Relaxed structures: I41/amd SrCu2O2(100) on R-3m MgB9N(0001)

1 cell of SrCu2O2(100) on 2 of MgB9N(0001), with [010] along [1-210]; the film is strained by +1.1% and −3.5% in the plane and +2.6% along its normal. The learned potential PET-MAD placed the film on the substrate, for up to three pairs of terminations. DFT then relaxed up to 6 Å on each side of the interface, with the rest of the substrate held and the rest of the film rigid, and the same atoms of each slab alone.

The interface (108 B, 28 Cu, 12 Mg, 12 N, 28 O and 14 Sr atoms), relaxed in r2SCAN+rVV10:
202
Lattice="5.4759 0 0 0 9.4845 0 0 0 51.84" pbc="T T F"
Mg 5.45 0.011 6.776
Mg 2.712 4.754 6.776
B 2.739 0.655 6.885
B 1.937 2.05 6.884
B 3.545 2.05 6.872
B 0.001 5.397 6.885
B 0.807 6.793 6.872
B 4.675 6.793 6.884
B 0.871 2.66 8.025
B 4.604 2.657 8.023
B 0 4.17 8.024
B 1.866 7.399 8.023
B 3.608 7.402 8.025
B 2.738 8.912 8.024
N 0.001 0 8.841
N 2.739 4.742 8.841
B 0.001 1.488 9.111
B 1.45 3.998 9.112
B 4.028 3.998 9.11
B 2.739 6.231 9.111
B 1.29 8.74 9.11
B 4.188 8.74 9.112
B 2.738 0.099 9.724
B 1.456 2.321 9.724
B 4.023 2.322 9.724
B 0 4.841 9.724
B 1.285 7.064 9.724
B 4.194 7.063 9.724
N 2.739 1.581 10.072
N 0.001 6.323 10.072
B 0.001 2.143 10.774
B 0.884 3.672 10.774
B 4.594 3.671 10.774
B 2.739 6.886 10.774
B 1.856 8.414 10.774
B 3.622 8.414 10.774
B 0 1.006 12.023
B 1.867 4.239 12.023
B 3.609 4.239 12.023
B 2.738 5.748 12.023
B 0.871 8.981 12.023
B 4.604 8.981 12.023
Mg 2.738 1.581 12.165
Mg 0 6.323 12.165
Mg 0 3.162 13.326
Mg 2.738 7.904 13.326
B 0.871 0.503 13.467
B 4.604 0.503 13.467
B 2.738 3.736 13.467
B 1.867 5.245 13.467
B 3.609 5.245 13.467
B 0 8.478 13.467
B 1.853 1.07 14.722
B 3.623 1.07 14.722
B 2.738 2.603 14.722
B 0.885 5.812 14.722
B 4.591 5.812 14.722
B 0 7.345 14.722
N 0 3.162 15.411
N 2.738 7.904 15.411
B 1.283 2.421 15.751
B 4.193 2.421 15.751
B 0 4.643 15.751
B 1.455 7.163 15.751
B 4.021 7.163 15.751
B 2.738 9.385 15.751
B 1.283 0.741 16.394
B 4.193 0.741 16.394
B 2.738 3.26 16.394
B 1.455 5.483 16.394
B 4.021 5.483 16.394
B 0 8.003 16.394
N 0 0 16.734
N 2.738 4.742 16.734
B 2.738 0.559 17.423
B 1.853 2.092 17.423
B 3.623 2.092 17.423
B 0 5.301 17.423
B 0.885 6.834 17.423
B 4.591 6.834 17.423
B 0.871 2.658 18.677
B 4.604 2.658 18.677
B 0 4.168 18.677
B 1.867 7.401 18.677
B 3.609 7.401 18.677
B 2.738 8.91 18.677
Mg 0 0 18.819
Mg 2.738 4.742 18.819
Mg 2.738 1.581 19.98
Mg 0 6.323 19.98
B 0 2.155 20.122
B 0.871 3.665 20.122
B 4.604 3.665 20.122
B 2.738 6.898 20.122
B 1.867 8.407 20.122
B 3.609 8.407 20.122
B 5.473 1.016 21.375
B 1.851 4.234 21.378
B 3.618 4.232 21.384
B 2.733 5.767 21.375
B 0.886 8.97 21.369
B 4.587 8.975 21.375
N 2.74 1.583 22.088
N 5.468 6.322 22.058
B 1.458 0.838 22.406
B 4.023 0.832 22.426
B 2.723 3.068 22.43
B 1.279 5.586 22.399
B 4.182 5.588 22.398
B 5.472 7.801 22.379
B 5.473 1.67 23.025
B 1.267 3.906 23.047
B 1.475 8.64 23.021
B 4.182 3.897 23.071
B 2.74 6.441 23.055
B 4.026 8.638 23.054
N 5.465 3.152 23.341
N 2.746 7.912 23.383
B 0.905 0.492 24.093
B 4.61 0.494 24.14
B 2.694 3.74 24.133
B 1.824 5.282 24.071
B 3.593 5.27 24.09
B 0.02 8.433 24.067
B 0.329 7.106 24.99
B 4.843 5.562 25.105
B 2 1.134 25.206
Mg 0.165 2.598 25.348
B 2.715 2.569 25.319
B 3.602 1.129 25.353
B 0.902 5.761 25.497
Mg 2.559 8.396 25.501
Cu 5.343 4.667 26.899
Cu 3.753 2.309 27.084
O 2.648 8.184 27.443
Sr 5.283 8.486 27.745
Cu 1.096 2.602 27.953
O 5.2 1.386 28.135
Sr 2.541 5.844 28.135
O 5.09 6.077 28.21
O 2.695 3.464 28.258
Cu 2.57 9.249 28.962
Cu 5.276 4.807 29.483
O 2.515 0.911 30.399
Sr 5.259 1.113 30.581
Sr 2.587 3.371 30.71
O 5.357 3.48 30.724
O 2.545 5.826 30.72
Cu 1.187 7.051 30.669
Cu 3.912 7.05 30.668
O 5.291 8.237 30.657
Cu 2.535 9.312 31.876
Cu 5.312 4.645 32.108
O 5.287 1.172 33.412
Cu 1.179 2.362 33.412
Cu 3.921 2.365 33.411
O 2.549 3.551 33.411
Sr 2.55 5.92 33.411
O 5.287 5.903 33.41
O 2.55 8.305 33.411
Sr 5.287 8.288 33.412
Cu 5.287 4.736 34.804
Cu 2.551 9.476 34.799
O 2.549 1.161 36.191
Sr 5.288 1.178 36.192
Sr 2.549 3.546 36.192
O 5.288 3.562 36.192
O 2.549 5.914 36.192
Cu 1.183 7.108 36.192
Cu 3.917 7.104 36.193
O 5.287 8.293 36.192
Cu 5.289 4.734 37.58
Cu 2.549 9.478 37.585
O 5.287 1.172 38.973
Cu 1.179 2.362 38.974
Cu 3.921 2.365 38.973
O 2.549 3.551 38.973
Sr 2.55 5.92 38.973
O 5.287 5.903 38.972
O 2.55 8.305 38.973
Sr 5.287 8.288 38.973
Cu 5.289 4.696 40.325
Cu 2.552 9.424 40.411
Sr 2.549 3.475 41.733
O 5.29 3.588 41.748
O 5.291 8.262 41.681
O 2.553 1.063 41.838
Sr 5.287 1.154 41.754
O 2.553 5.858 41.787
Cu 1.184 7.065 41.766
Cu 3.92 7.065 41.766
Cu 5.29 5.035 42.927
Cu 2.552 9.333 43.228
O 5.286 1.082 44.282
O 2.548 3.412 44.311
Cu 1.206 2.21 44.486
Cu 3.888 2.207 44.484
Sr 2.552 5.809 44.495
O 5.287 5.843 44.645
O 2.546 8.144 44.572
Sr 5.293 8.26 44.56
Cu 5.282 4.034 45.118

The strained slab of I41/amd SrCu2O2(100) alone (28 Cu, 28 O and 14 Sr atoms), relaxed in r2SCAN+rVV10:
70
Lattice="5.4759 0 0 0 9.4845 0 0 0 32" pbc="T T F"
Cu 5.248 4.001 7.142
O 5.242 5.813 7.543
O 2.479 8.093 7.646
Cu 1.155 2.17 7.711
Cu 3.857 2.173 7.71
Sr 2.518 5.767 7.717
Sr 5.269 8.214 7.705
O 5.242 1.046 7.901
O 2.504 3.356 7.867
Cu 2.51 9.304 8.974
Cu 5.251 5.032 9.287
O 2.523 1.042 10.358
O 5.254 3.558 10.445
O 2.517 5.832 10.384
Cu 1.148 7.035 10.427
Cu 3.884 7.037 10.427
Sr 5.249 1.132 10.477
Sr 2.511 3.445 10.489
O 5.255 8.232 10.514
Cu 2.515 9.394 11.785
Cu 5.252 4.662 11.878
O 5.25 1.145 13.228
Cu 1.142 2.334 13.228
Cu 3.884 2.338 13.228
O 2.512 3.524 13.228
Sr 2.513 5.893 13.228
O 5.25 5.876 13.226
O 2.514 8.277 13.228
Sr 5.25 8.261 13.228
Cu 5.25 4.709 14.621
Cu 2.514 9.449 14.616
O 2.512 1.133 16.007
Sr 5.251 1.151 16.009
Sr 2.512 3.518 16.009
O 5.252 3.535 16.009
O 2.512 5.887 16.009
Cu 1.146 7.08 16.009
Cu 3.88 7.077 16.009
O 5.25 8.266 16.009
Cu 5.252 4.707 17.396
Cu 2.512 9.451 17.402
O 5.25 1.145 18.79
Cu 1.142 2.334 18.79
Cu 3.884 2.338 18.789
O 2.512 3.524 18.79
Sr 2.513 5.893 18.789
O 5.25 5.876 18.788
O 2.514 8.277 18.789
Sr 5.25 8.261 18.79
Cu 5.252 4.669 20.142
Cu 2.515 9.396 20.227
Sr 2.512 3.448 21.549
O 5.254 8.234 21.497
Sr 5.25 1.127 21.57
O 5.253 3.561 21.565
O 2.515 5.831 21.603
Cu 1.147 7.038 21.582
Cu 3.883 7.038 21.582
O 2.516 1.036 21.655
Cu 5.253 5.008 22.744
Cu 2.515 9.306 23.044
O 5.249 1.054 24.099
O 2.511 3.385 24.127
Cu 1.169 2.183 24.303
Cu 3.851 2.18 24.3
Sr 2.515 5.782 24.312
O 2.509 8.117 24.389
Sr 5.256 8.233 24.377
O 5.25 5.816 24.461
Cu 5.245 4.006 24.934
